Relaxed point defects in Mn3Co8Si5 (Pm-3m)

Each is one defect in a periodic cell, named by the atoms that it adds and removes. Nearby atoms may have rearranged, and its site needn't be the most stable one. Unless it was free, the lattice is the bulk crystal's, which may come from another functional.

Mg in place of one Mn atom (Co32MgMn11Si20, net moment 63 μB), relaxed in r2SCAN:
64
Lattice="5.5709 -5.5709 -5.5709 5.5709 5.5709 -5.5709 5.5709 5.5709 5.5709" pbc="T T T"
Mn 8.356 0 -8.356
Co 9.762 1.342 -6.913
Co 6.932 1.361 -6.932
Si 5.571 -5.566 -5.566
Si 5.571 -0.005 -5.566
Si 8.356 0 -5.571
Si 11.142 0.005 -5.575
Si 5.571 2.785 -5.569
Mn 8.356 2.785 -5.571
Si 11.142 2.785 -5.568
Co 6.95 -1.342 -4.229
Co 4.207 1.366 -4.207
Co 6.935 1.366 -4.207
Co 9.777 1.364 -4.205
Co 4.207 4.205 -4.207
Co 6.935 4.205 -4.207
Co 9.777 4.207 -4.205
Co 12.506 4.207 -4.205
Mg 5.571 -2.785 -2.785
Mn 2.785 0 -2.785
Si 5.571 0.003 -2.785
Mn 8.357 0 -2.785
Si 11.142 0.002 -2.785
Si 2.785 2.785 -2.785
Mn 5.571 2.785 -2.785
Si 8.356 2.785 -2.785
Mn 11.142 2.785 -2.785
Si 5.571 5.568 -2.785
Mn 8.357 5.571 -2.785
Si 11.142 5.569 -2.785
Co 1.361 -1.361 -1.361
Co 4.207 1.366 -1.364
Co 6.935 1.366 -1.364
Co 9.777 1.364 -1.366
Co 4.207 4.205 -1.364
Co 6.935 4.205 -1.364
Co 9.777 4.207 -1.366
Co 12.506 4.207 -1.366
Co 9.781 6.932 -1.361
Co 4.192 -1.342 -1.342
Co 6.95 -1.342 -1.342
Co 6.95 6.913 -1.342
Si 2.785 0 0
Si 5.571 -0.005 -0.005
Si 8.356 0 0
Mn 2.786 2.785 0
Si 5.571 2.785 -0.002
Mn 8.356 2.785 0
Si 11.142 2.785 -0.003
Si 8.356 5.571 0
Mn 8.357 8.356 0
Co 1.379 1.342 1.342
Co 9.762 1.342 1.342
Co 9.762 4.229 1.342
Co 4.21 1.361 1.361
Co 6.932 1.361 1.361
Co 4.21 4.21 1.361
Co 6.932 4.21 1.361
Co 6.935 6.935 1.366
Si 2.797 2.785 2.785
Mn 5.571 2.785 2.785
Si 8.344 2.785 2.785
Co 4.21 4.21 4.21
Co 6.935 6.935 4.205

Mg in place of one Co atom (Co31MgMn12Si20, net moment 67 μB), relaxed in r2SCAN:
64
Lattice="5.5709 -5.5709 -5.5709 5.5709 5.5709 -5.5709 5.5709 5.5709 5.5709" pbc="T T T"
Mn 8.36 0.005 -8.359
Co 6.942 -1.352 -6.941
Co 6.94 1.365 -6.933
Co 9.774 1.369 -6.924
Si 5.579 0.006 -5.565
Si 8.356 0.005 -5.563
Si 5.58 2.782 -5.564
Mn 8.356 2.787 -5.566
Si 11.152 2.783 -5.567
Co 4.239 -4.214 -4.215
Co 4.203 -1.353 -4.203
Co 6.938 -1.36 -4.206
Co 4.212 1.365 -4.205
Co 6.936 1.368 -4.208
Co 9.783 1.367 -4.207
Co 6.929 4.237 -4.215
Co 9.791 4.201 -4.203
Co 12.508 4.21 -4.204
Mn 5.557 -2.765 -2.765
Mn 2.786 0.005 -2.785
Si 5.581 0.005 -2.789
Mn 8.355 0.01 -2.789
Mn 5.578 2.787 -2.788
Si 8.352 2.788 -2.793
Mn 11.149 2.784 -2.784
Mn 8.379 5.555 -2.765
Si 11.148 5.579 -2.789
Si 5.517 5.515 -2.715
Co 4.219 -1.366 -1.367
Co 6.935 -1.35 -1.351
Co 4.22 1.369 -1.37
Co 6.937 1.367 -1.362
Co 9.772 1.365 -1.372
Co 4.207 4.205 -1.354
Co 6.942 4.201 -1.353
Co 9.778 4.217 -1.367
Co 6.938 6.936 -1.36
Co 9.793 6.934 -1.351
Co 1.359 1.357 -1.335
Si 2.859 -0.056 -0.057
Si 11.087 2.857 -0.057
Si 5.578 0.007 0.006
Si 8.354 0.007 0.007
Mn 2.808 2.807 -0.017
Si 5.578 2.783 0.008
Mn 8.36 2.784 0.005
Si 5.579 5.577 0.005
Si 8.356 5.579 0.004
Mn 8.355 8.353 0.009
Mg 1.389 1.387 1.386
Co 4.213 1.365 1.364
Co 6.941 1.364 1.363
Co 4.222 4.221 1.362
Co 6.94 4.21 1.364
Co 6.936 6.934 1.367
Co 9.772 9.77 1.365
Mn 5.582 2.782 2.781
Si 8.361 2.779 2.778
Si 5.58 5.578 2.781
Si 8.352 8.35 2.787
Si 2.854 2.853 2.852
Co 4.202 4.201 4.2
Co 6.938 4.199 4.198
Si 5.507 5.505 5.504

Mg in place of one Si atom (Co32MgMn12Si19, net moment 66 μB), relaxed in r2SCAN:
64
Lattice="5.5709 -5.5709 -5.5709 5.5709 5.5709 -5.5709 5.5709 5.5709 5.5709" pbc="T T T"
Mn 8.348 0 -8.348
Co 6.93 -1.36 -6.93
Co 6.93 1.36 -6.93
Co 9.783 1.359 -6.931
Si 5.571 -2.816 -5.571
Si 5.571 0 -5.571
Si 8.356 0 -5.571
Si 5.571 2.816 -5.571
Mn 8.365 2.777 -5.571
Si 11.142 2.785 -5.571
Co 4.212 -1.36 -4.212
Co 6.93 -1.36 -4.212
Co 4.212 1.36 -4.212
Co 6.93 1.36 -4.212
Co 9.783 1.359 -4.211
Co 9.782 4.212 -4.212
Co 12.502 4.212 -4.212
Co 4.15 -4.15 -4.15
Co 4.15 4.15 -4.15
Co 6.992 4.15 -4.15
Si 2.785 -2.785 -2.785
Mn 5.571 -2.777 -2.777
Mn 2.794 0 -2.794
Si 5.571 0 -2.785
Mn 8.348 0 -2.794
Si 2.785 2.785 -2.785
Mn 5.571 2.777 -2.777
Si 8.356 2.785 -2.785
Mn 11.142 2.794 -2.794
Si 5.571 5.571 -2.816
Mn 8.365 5.571 -2.777
Si 11.142 5.571 -2.785
Co 1.421 -1.421 -1.421
Co 4.211 -1.359 -1.359
Co 6.931 -1.359 -1.359
Co 1.421 1.421 -1.421
Co 4.211 1.359 -1.359
Co 6.931 1.359 -1.359
Co 9.721 1.421 -1.421
Co 4.212 4.212 -1.36
Co 6.93 4.212 -1.36
Co 9.783 4.211 -1.359
Co 6.93 6.93 -1.36
Co 9.783 6.931 -1.359
Mg 0 0 0
Si 2.754 0 0
Si 5.571 0 0
Si 8.387 0 0
Mn 2.794 2.794 0
Si 5.571 2.785 0
Mn 8.348 2.794 0
Si 5.571 5.571 0
Si 8.356 5.571 0
Mn 8.348 8.348 0
Co 1.421 1.421 1.421
Co 4.211 1.359 1.359
Co 6.931 1.359 1.359
Co 4.212 4.212 1.36
Co 6.93 4.212 1.36
Co 6.93 6.93 1.36
Si 2.785 2.785 2.785
Mn 5.571 2.777 2.777
Si 5.571 5.571 2.816
Co 4.15 4.15 4.15
